Crystal record: CsTaH6 (R-3)

CsTaH6 was built from TlTaF6 (R-3; itself a constructed crystal) by replacing Tl by Cs, then replacing F by H.

How was it computed?
PBEsol: plane-wave DFT (GPAW), gave the structure
HSE06: hybrid DFT (Quantum ESPRESSO), at the PBEsol geometry
r2SCAN: meta-GGA DFT (GPAW), relaxed for itself
MS-PBEl: meta-GGA DFT (VASP), relaxed for itself

Computing times, on virtual CPUs of a shared Intel Xeon server
Method | k-points | One run
PBEsol (GPAW) | 5×5×5 | 80 s on 2 CPUs
r2SCAN (GPAW) | 5×5×5 | 4.4 min on 4 CPUs
MS-PBEl (VASP) | 5×5×5 | not given
HSE06 (Quantum ESPRESSO) | 3×3×3 | not given
DD-RSH-CAM (VASP) | 3×3×3 | not given
One run is the wall time to compute the 8-atom cell from scratch, at fixed geometry with those k-points, plus any analysis of its bands, orbitals and charges, which differs between methods. One run of DD-RSH-CAM (VASP) leaves out the run for its permittivity.

A machine-learned potential finds that this structure, once disturbed, distorts and gains at least 604 meV per atom. MS-PBEl is a meta-GGA “made simple”, meant for molecules on metals. MS-PBEl typically makes a semiconductor's gap 0.7 eV too narrow.

Where are the atoms?
Trigonal, R-3 (No. 148, hexagonal axes), with a = 6.746 Å, c = 16.399 Å
H 18f (0.1880, 0.4072, 0.1013)
Ta 3b (0, 0, 1/2)
Cs 3a (0, 0, 0)

Cs has 6 H at 2.90 Å; Ta has 6 H at 1.86 Å.

What is known of its stability?
The machine-learned potential PET-MAD-S 1.6 relaxes the crystal into a higher symmetry, or very nearly so. In PBEsol it is unstable against its elements.

What does the calculation predict?
Property | PBEsol | HSE06 | r2SCAN | MS-PBEl
Band gap (eV) | 1.14 | 2.34 | 1.94 | 1.86
Formation energy (eV/atom) | 0.514 | n/a | 0.390 | 0.447
Volume per atom (Å³) | 26.93 | n/a | 27.93 | 29.85
Harmonic-mean hole mass (m_e) | 1.24 | n/a | n/a | n/a

In PBEsol the gap is nearly direct; the valence edge is mainly H s; the conduction edge is mainly Ta d. The hybrid DD-RSH-CAM in the program VASP disagrees on the band gap, giving 5.38 eV. Local-orbital WC in the program SIESTA has no result, as its relaxation didn't settle in 14 steps.